Relaxed structures: amorphous Ta53Ti19Ge17Zr11 oxide

A learned potential made each cell by melting and quenching, and DFT then relaxed it at 0 K.

A cell of the glass, with its volume free (Ge5O68Ta16Ti6Zr3), relaxed in r2SCAN+rVV10:
98
Lattice="10.8664 0 0 0 10.8664 0 0 0 10.8664" pbc="T T T"
O 3.408 6.275 0.074
O 9.29 7.318 0.212
O 5.697 4.782 0.273
O 7.197 10.412 0.367
Ge 5.227 6.486 0.491
Ge 2.075 2.892 0.588
Ta 10.808 8.263 0.618
O 9.81 10.094 0.644
O 6.748 7.267 0.927
O 9.108 4.422 1.106
O 0.964 6.729 1.116
O 5.799 1.703 1.361
O 9.712 1.888 1.502
Ta 0.197 0.562 1.632
O 5.23 9.64 1.646
O 2.364 4.218 1.747
Ti 2.504 6.204 1.798
Zr 8.328 6.368 1.757
O 0.975 9.408 1.916
O 1.65 1.85 2.038
Ta 6.338 0.086 2.249
O 4.536 6.531 2.193
Ti 9.383 3.562 2.776
O 9.438 7.741 2.893
O 2.514 7.695 3.136
O 7.748 10.274 3.323
O 10.748 0.028 3.449
O 7.805 2.819 3.358
O 7.03 6.124 3.365
O 9.485 5.284 3.474
O 1.74 5.484 3.455
O 2.857 10.632 3.541
O 0.062 3.16 3.579
Ge 5.535 6.912 3.648
O 3.752 2.768 3.721
Ta 1.954 3.474 3.691
Ta 1.602 9.325 3.781
O 5.456 0.565 3.944
O 5.773 8.573 4.15
Ge 9.806 6.799 4.363
Ti 3.701 1.101 4.526
O 4.331 6.298 4.798
O 0.539 7.463 4.8
O 1.795 1.881 4.91
Ta 2.486 6.532 4.945
Ti 9.635 0.083 5.009
Ta 7.277 2.719 5.197
Ta 6.848 9.738 5.226
O 7.893 0.825 5.341
O 6.03 4.218 5.399
O 2.167 4.543 5.44
O 2.704 8.537 5.366
O 0.779 9.992 5.483
O 8.903 9.388 5.671
O 8.708 3.575 5.945
O 8.972 6.555 5.9
O 10.346 1.184 6.161
O 3.342 0.638 6.285
O 5.71 10.44 6.456
Ti 1.298 1.06 6.55
O 5.993 2.124 6.561
O 6.985 8.285 6.561
O 2.159 6.674 6.91
Ta 1.429 8.683 6.902
O 0.026 4.83 6.982
O 3.618 3.386 7.163
Ta 5.445 4.072 7.227
Ta 1.815 4.166 7.39
Ta 9.025 4.97 7.37
O 10.606 8.145 7.38
Ta 8.655 8.185 7.433
O 1.199 2.423 7.728
Zr 4.861 0.872 7.773
O 7.198 4.458 7.826
O 4.74 5.75 7.833
O 1.199 10.433 7.828
O 2.823 8.662 8.318
O 8.599 6.586 8.374
Zr 3.398 6.725 8.849
O 3.2 0.794 8.929
O 5.451 2.689 8.891
O 8.531 9.474 8.856
O 9.486 4.043 8.994
O 2.186 5.067 8.964
O 5.618 10.508 9.212
Ta 2.216 10.27 9.612
O 9.334 1.2 9.713
O 5.156 7.629 9.886
O 0.815 8.713 9.957
Ge 8.624 10.559 10.231
Ta 9.427 2.98 10.497
O 7.525 2.834 10.631
Ti 5.419 9.394 10.575
O 0.559 3.137 10.656
O 3.571 9.591 10.695
O 3.655 2.687 10.836
Ta 5.616 2.95 10.772
O 1.215 0.441 10.858

A cell of the glass, with its volume free (Ge5O70Ta16Ti6Zr4), relaxed in r2SCAN+rVV10:
101
Lattice="11.0009 0 0 0 11.0009 0 0 0 11.0009" pbc="T T T"
Zr 7.134 1.386 0.024
O 3.8 4.857 0.347
Ta 8.583 4.263 0.444
O 1.486 6.667 0.429
O 5.552 7.935 0.392
O 6.768 3.746 0.571
O 10.228 8.416 0.622
O 4.181 10.972 0.623
O 8.89 0.767 0.782
O 0.664 1.664 0.783
Ta 10.668 6.666 0.962
Ge 2.561 5.573 1.263
O 8.607 6.059 1.357
Zr 7.15 7.553 1.539
O 9.367 3.186 1.634
O 1.472 4.255 1.68
O 3.693 2.41 1.771
O 6.337 1.167 1.974
Ti 9.981 1.153 2.119
Ta 1.802 2.465 2.198
O 10.862 10.557 2.215
Ta 4.492 0.71 2.302
O 2.128 8.66 2.609
O 7.732 9.122 2.556
O 3.291 6.224 2.682
O 2.417 0.538 2.82
O 10.989 6.584 2.793
O 6.185 6.49 2.949
O 0.294 2.241 3.32
Ti 1.272 10.145 3.287
O 8.742 0.777 3.552
O 4.555 10.247 3.583
O 7.22 3.583 3.693
Ta 2.9 7.538 3.993
O 5.113 1.847 4.075
O 2.493 3.022 4.108
Ta 7.192 1.755 4.21
Ta 6.592 5.292 4.296
O 8.526 5.8 4.291
Ta 8.332 9.603 4.309
O 9.711 8.342 4.375
O 6.689 10.913 4.534
O 4.829 4.563 4.622
Ta 10.201 6.406 4.632
O 0.077 4.704 4.668
O 0.257 10.859 4.717
Ge 4.066 3.036 4.873
O 4.497 7.992 4.856
O 1.758 8.915 4.949
Ti 0.755 3.145 5.168
O 2.152 6.337 5.246
O 7.004 8.69 5.298
Ta 5.263 9.754 5.307
O 10.234 2.281 5.595
O 7.517 2.003 6.039
O 9.031 10.484 6.012
O 6.673 5.839 6.075
Ta 10.816 0.581 6.342
O 3.677 10.162 6.304
O 1.481 1.646 6.439
O 4.089 2.403 6.501
O 10.455 6.621 6.479
O 1.961 4.038 6.649
Ge 2.143 9.356 6.637
O 6.004 10.851 6.973
Ta 2.517 5.977 7.159
O 0.87 10.275 7.386
Ti 7.818 10.914 7.398
O 4.311 5.742 7.459
O 2.425 7.872 7.471
O 9.814 4.016 7.607
O 9.433 1.149 7.747
Ti 2.42 2.611 7.854
Ta 8.444 2.849 7.95
O 6.642 3.631 7.857
Zr 5.346 1.848 8.048
Ta 6.371 5.899 7.965
O 6.135 7.748 8.265
Zr 10.267 5.895 8.353
O 1.284 5.649 8.549
O 8.17 5.915 8.508
O 3.576 0.891 8.629
O 8.06 9.593 8.605
O 7.24 1.234 8.68
O 3.806 3.454 8.848
O 10.389 7.924 8.941
O 1.107 2.111 9.086
O 4.343 9.383 9.362
O 5.8 5.37 9.723
O 8.615 3.01 9.887
Ta 6.124 8.847 9.851
Ta 9.484 9.117 9.921
O 10.315 10.82 9.88
Ge 3.521 10.76 9.986
O 5.415 2.116 10.125
Ge 0.699 0.829 10.197
Ti 4.962 3.961 10.371
O 1.851 10.531 10.372
O 10.134 5.341 10.56
O 7.916 8.17 10.642
O 6.576 10.545 10.554

A cell of the glass, with its volume free (Ge5O68Ta16Ti6Zr3), relaxed in r2SCAN+rVV10:
98
Lattice="10.961 0 0 0 10.961 0 0 0 10.961" pbc="T T T"
Ti 3.151 9.248 0.126
Ta 6.03 4.202 0.174
O 3.871 7.635 0.328
O 1.08 8.048 0.267
O 5.699 2.167 0.353
O 1.949 4.718 0.484
Ti 5.625 7.178 0.5
O 10.106 5.683 0.894
O 6.983 5.834 0.926
O 8.946 8.112 0.877
Zr 10.856 1.288 1.014
O 6.711 0.079 1.164
O 4.456 4.135 1.379
O 9.29 0.065 1.566
Ta 8.797 4.433 1.554
O 9.834 2.966 1.729
O 2.477 9.916 1.688
O 7.02 3.539 1.986
Ta 6.37 1.582 2.163
Ta 2.819 4.556 2.262
O 5.573 7.78 2.325
Ta 9.171 9.381 2.274
O 0.786 0.666 2.666
O 3.129 6.27 2.729
O 0.928 4.45 2.773
O 10.844 9.152 3.051
O 4.861 1.138 3.169
Ta 1.654 10.05 3.384
O 7.652 1.568 3.516
O 7.786 9.732 3.469
O 9.32 5.18 3.623
O 3.023 3.312 3.775
Ta 4.476 7.453 3.763
O 3.041 8.618 3.807
Ge 0.063 4.927 4.18
O 2.684 0.352 4.433
O 4.898 5.676 4.391
O 8.108 7.545 4.541
Ta 3.773 1.853 4.628
O 0.742 6.487 4.618
O 5.539 2.912 4.87
O 7.383 4.327 5.014
Ge 8.243 5.909 5.141
O 5.467 8.343 5.244
Ta 7.323 2.022 5.359
O 1.203 9.238 5.359
Ta 7.823 9.38 5.385
O 9.105 2.436 5.469
O 0.359 3.787 5.482
Ge 5.687 4.679 5.576
O 7.02 0.166 5.674
O 0.413 0.865 5.94
O 9.52 9.812 5.89
Ta 1.355 7.254 6.234
O 9.467 6.026 6.359
O 6.683 6.107 6.373
O 3.839 1.963 6.517
Ge 0.192 10.141 6.529
O 3.101 6.837 6.566
Ta 10.631 2.434 6.653
Ge 5.935 7.646 6.832
O 4.708 4.525 7.042
O 7.315 8.671 7.109
O 6.7 2.48 7.204
O 0.718 5.922 7.361
O 0.452 8.498 7.518
O 9.26 1.345 7.741
O 9.434 3.826 7.833
Ti 4.844 2.65 7.96
O 0.946 2.628 8.122
Ti 9.949 5.603 8.081
O 4.987 7.493 8.238
O 0.133 10.689 8.254
Zr 3.83 5.875 8.479
O 8.341 6.211 8.945
O 4.84 1.238 9.001
Zr 8.055 2.759 8.952
O 3.377 3.733 9.017
O 9.095 9.283 9.213
Ti 9.479 0.29 9.253
O 6.147 3.599 9.285
O 2.311 9.392 9.406
O 7.513 0.687 9.473
O 2.191 6.299 9.467
O 10.522 7.186 9.532
Ta 0.502 9.052 9.481
O 0.129 4.689 9.629
Ta 1.613 3.429 9.671
Ta 8.43 7.759 10.018
O 9.663 1.825 10.206
O 5.076 5.693 10.277
Ti 5.879 0.495 10.375
O 6.644 8.222 10.367
O 10.882 10.51 10.617
O 8.122 3.897 10.741
Ta 0.773 6.212 10.848
O 4.619 10.199 10.753
O 1.504 2.081 10.919

A cell of the glass, with its volume free (Ge6O68Ta16Ti5Zr3), relaxed in r2SCAN+rVV10:
98
Lattice="10.9636 0 0 0 10.9636 0 0 0 10.9636" pbc="T T T"
Ta 9.277 1.901 0.061
Ti 2.921 9.261 0.287
O 10.193 8.861 0.356
O 10.897 0.978 0.463
Ti 6.96 10.362 0.6
O 7.238 8.564 0.787
O 8.651 0.07 0.948
Zr 4.831 5.31 0.884
O 2.403 7.488 1.004
O 7.828 2.552 1.126
O 4.712 3.186 1.151
O 4.375 9.639 1.193
O 5.939 0.771 1.373
Zr 8.761 7.596 1.436
O 1.465 9.845 1.41
Ta 2.636 2.813 1.524
O 2.867 4.798 1.627
Ta 10.683 10.362 1.562
Ti 10.793 4.718 1.734
O 8.975 5.505 1.664
O 3.17 0.958 1.775
O 0.792 3.179 1.847
Ta 6.257 2.564 2.219
O 6.449 4.592 2.258
O 4.487 6.628 2.345
O 0.705 6.066 2.429
Ta 4.514 10.948 2.706
Ta 2.667 6.449 2.849
O 9.572 9.048 2.756
O 6.095 9.731 3.07
O 10.782 0.207 3.328
Ta 8.147 4.817 3.319
O 2.996 2.811 3.438
O 9.932 4.158 3.496
O 7.762 6.798 3.459
O 5.348 1.53 3.569
O 7.48 2.957 3.803
O 2.236 7.785 4.144
O 2.796 5.251 4.313
O 3.602 10.459 4.335
O 8.072 0.078 4.437
Ta 9.841 10.061 4.54
Ge 6.798 9.653 4.646
Ta 2.847 3.526 5.129
O 8.293 8.715 5.228
O 0.022 8.778 5.213
O 8.336 5.295 5.266
Ge 7.61 6.985 5.336
O 5.947 7.955 5.256
Ti 7.679 1.779 5.497
O 0.212 6.026 5.451
Ge 1.132 7.469 5.486
O 1.099 3.271 5.658
O 3.701 1.812 5.809
O 5.887 10.631 5.782
O 9.122 2.625 5.948
Zr 10.35 4.266 5.862
Ta 3.994 10.947 6.148
O 10.2 0.092 6.162
O 4.196 4.217 6.331
O 6.371 2.568 6.361
O 4.007 9.067 6.959
O 7.136 6.747 7.072
O 1.837 7.73 7.058
Ge 5.503 7.973 7.06
O 7.926 0.46 7.232
Ti 4.814 2.847 7.34
O 2.452 10.896 7.401
O 5.037 0.738 7.829
O 10.611 4.289 7.888
O 4.851 6.613 7.939
Ta 9.832 0.175 7.99
O 6.454 9.066 8.033
O 3.129 2.512 8.192
O 10.215 6.823 8.243
Ge 6.535 10.798 8.157
Ta 2.369 9.087 8.281
O 0.295 1.435 8.447
O 0.339 9.714 8.383
O 5.564 3.871 8.707
Ta 6.303 5.558 8.691
O 8.127 4.908 8.787
O 8.965 9.605 8.844
Ta 2.039 1.365 9.099
O 8.903 1.418 9.321
Ta 9.885 5.171 9.345
Ta 10.215 8.283 9.411
O 3.615 8.56 9.611
O 1.267 7.882 9.672
O 2.365 10.615 9.922
O 6.676 10.915 9.909
O 3.504 5.667 10.233
O 9.201 6.861 10.444
O 6.208 5.986 10.482
O 2.192 2.418 10.647
Ge 2.008 6.449 10.557
O 0.556 5.464 10.72
O 9.859 3.704 10.772

A cell of the glass, with its volume free (Ge5O70Ta16Ti6Zr4), relaxed in r2SCAN+rVV10:
101
Lattice="10.8699 0 0 0 10.8699 0 0 0 10.8699" pbc="T T T"
Zr 7.702 7.875 0.019
Ta 2.259 1.623 0.255
O 3.2 10.735 0.346
O 9.572 3.343 0.494
Ta 7.783 4.672 0.474
O 3.332 5.479 0.469
O 9.569 8.591 0.522
Ti 6.883 10.807 0.514
O 9.242 6.125 0.65
O 3.843 2.74 0.815
O 6.013 4.04 0.79
Ta 2.895 8.982 0.94
O 0.933 9.314 0.987
O 7.487 1.747 1.408
O 10.018 0.455 1.503
O 6.852 6.8 1.577
Ta 10.669 7.378 1.596
O 7.097 9.261 1.572
Ge 9.204 2.068 1.694
O 0.625 5.31 1.725
Ta 5.475 2.497 1.863
Ge 2.38 5.518 1.901
O 4.553 8.881 1.894
O 5.588 0.49 1.968
O 1.586 1.396 2.035
O 8.182 4.324 2.332
O 2.031 7.284 2.357
Ta 0.604 10.677 2.728
O 10.474 8.919 2.948
O 2.476 9.844 2.907
Ta 6.262 7.94 3.032
O 3.299 4.575 3.052
O 3.978 1.716 3.172
O 9.688 6.638 3.23
Ta 4.328 10.571 3.215
O 9.665 2.287 3.348
O 5.879 3.488 3.367
Ge 8.431 5.422 3.642
O 4.561 6.979 3.584
O 1.05 3.678 3.82
O 7.919 8.436 3.977
Ti 2.76 2.872 4.146
O 6.868 6.126 4.068
O 5.638 9.57 4.055
Zr 4.961 5.079 4.318
O 0.336 0.198 4.441
Ti 2.483 7.506 4.44
Ta 9.646 8.332 4.725
Ta 10.469 3.139 4.87
O 9.069 4.41 4.894
O 0.878 8.02 4.866
O 3.579 0.04 4.968
O 3.939 3.535 5.259
O 2.4 5.935 5.354
O 1.739 2.123 5.56
O 3.636 8.336 5.714
O 9.289 6.94 5.931
O 9.581 9.714 5.974
O 9.816 1.803 6.108
O 5.026 5.917 6.182
O 0.264 4.371 6.412
Ta 3.228 10.057 6.566
Ta 10.607 0.268 6.838
O 1.42 10.094 6.801
Ta 1.556 5.484 7.047
Ti 2.378 2.221 7.3
O 3.768 0.895 7.354
O 7.596 5.389 7.422
Ta 4.596 7.146 7.445
O 6.326 8.064 7.476
O 2.735 4.048 7.643
O 0.291 6.867 7.73
Ta 9.166 6.463 7.824
O 2.657 7.236 7.758
O 6.272 0.326 7.878
O 0.897 1.582 7.898
O 4.255 9.263 8.075
Ge 6.039 9.563 8.363
O 9.828 10.786 8.473
O 5.249 3.37 8.629
Ti 6.57 4.768 8.737
Ti 5.079 1.554 8.778
O 4.751 5.865 8.85
O 8.655 7.817 8.94
O 9.8 5.105 8.991
O 1.709 5.491 9.184
Ge 1.481 7.452 9.225
O 3.242 2.076 9.346
O 0.599 9.013 9.259
O 7.646 3.678 9.684
Zr 3.447 4.253 9.762
O 7.026 6.026 10.086
O 6.277 9.225 10.067
O 2.914 7.989 10.264
Ta 10.367 10.182 10.279
O 0.741 0.736 10.375
O 5.693 1.08 10.367
O 8.429 10.662 10.509
O 1.56 3.396 10.648
Zr 0.088 4.807 10.571
O 0.598 6.892 10.746

A cell of the glass, with its volume free (Ge5O68Ta16Ti6Zr3), relaxed in r2SCAN+rVV10:
98
Lattice="10.9149 0 0 0 10.9149 0 0 0 10.9149" pbc="T T T"
O 9.912 10.355 0.056
O 2.281 10.585 0.19
Ta 0.345 0.725 0.273
O 7.705 0.953 0.276
Ti 4.301 6.637 0.306
O 3.14 5.194 0.527
Ta 3.627 1.072 0.597
O 1.874 2.13 0.74
O 9.951 2.102 0.751
O 4.423 2.82 0.968
O 7.55 3.458 0.963
Ta 1.763 4.109 1.008
O 7.686 8.97 0.978
O 0.159 5.076 1.133
O 5.29 7.922 1.174
O 5.73 5.502 1.322
Ta 10.875 7.021 1.274
Ti 6.965 7.318 1.457
Ti 5.793 3.744 1.773
O 1.779 6.955 1.929
O 8.985 6.603 2.034
O 0.495 0.257 2.076
Ti 8.374 1.984 2.09
O 10.638 8.712 2.067
O 4.106 0.376 2.269
O 6.521 1.836 2.533
O 8.719 0.362 2.843
O 2.074 4.165 2.94
Ta 10.159 10.142 3.172
Ge 5.51 0.653 3.335
O 9.033 2.966 3.419
O 6.154 9.969 3.408
O 5.349 3.905 3.545
O 7.036 7.257 3.517
O 10.877 6.771 3.741
Ta 1.99 7.051 3.819
O 8.797 8.853 3.889
O 2.091 1.545 3.967
O 3.814 6.511 4.01
Ta 9.016 6.807 3.985
O 2.148 8.831 3.979
Ge 1.878 3.208 4.401
Ge 7.001 8.896 4.481
O 0.164 10.347 4.736
O 4.979 1.447 4.783
Zr 2.179 10.725 4.869
O 0.265 3.551 4.961
O 8.882 5.209 5.044
Ta 9.343 3.099 5.328
Ta 5.502 3.28 5.33
O 7.313 2.952 5.523
Ge 4.728 6.63 5.489
O 5.702 8.102 5.529
O 3.123 3.513 5.614
O 1.608 6.351 5.612
O 3.869 9.975 5.71
O 5.473 5.154 5.925
O 8.78 7.547 5.96
O 7.452 9.843 5.962
O 9.834 1.469 6.162
O 1.679 0.333 6.726
O 3.774 7.303 6.88
O 9.473 3.855 7.121
Zr 9.092 5.886 7.126
O 4.84 2.725 7.174
Ta 4.666 9.234 7.194
Ti 1.957 6.488 7.337
O 9.987 10.011 7.381
Ta 8.344 9.12 7.477
O 5.542 0.006 7.631
Ta 0.079 0.733 7.581
O 1.151 2.659 7.554
Ti 2.966 3.224 7.583
O 0.174 5.674 7.84
O 7.306 5.353 7.93
O 2.782 4.93 7.997
O 6.313 8.316 8.024
O 1.416 8.041 8.114
O 8.709 7.472 8.467
O 3.43 9.498 8.547
Ta 5.26 1.499 8.687
Ta 0.005 3.904 8.662
O 10.137 1.939 9.011
O 6.809 2.456 9.034
Ta 6.785 6.722 9.047
O 3.469 2.154 9.123
O 7.894 10.075 9.084
O 0.823 10.82 9.268
O 5.026 6.309 9.582
O 9.407 4.408 9.676
Ta 1.871 8.995 9.705
O 1.24 3.932 10.017
Zr 8.416 2.728 10.179
O 5 0.509 10.367
O 0.408 7.856 10.574
O 3.052 7.892 10.595
O 7.546 6.614 10.722
Ge 8.16 10.24 10.818
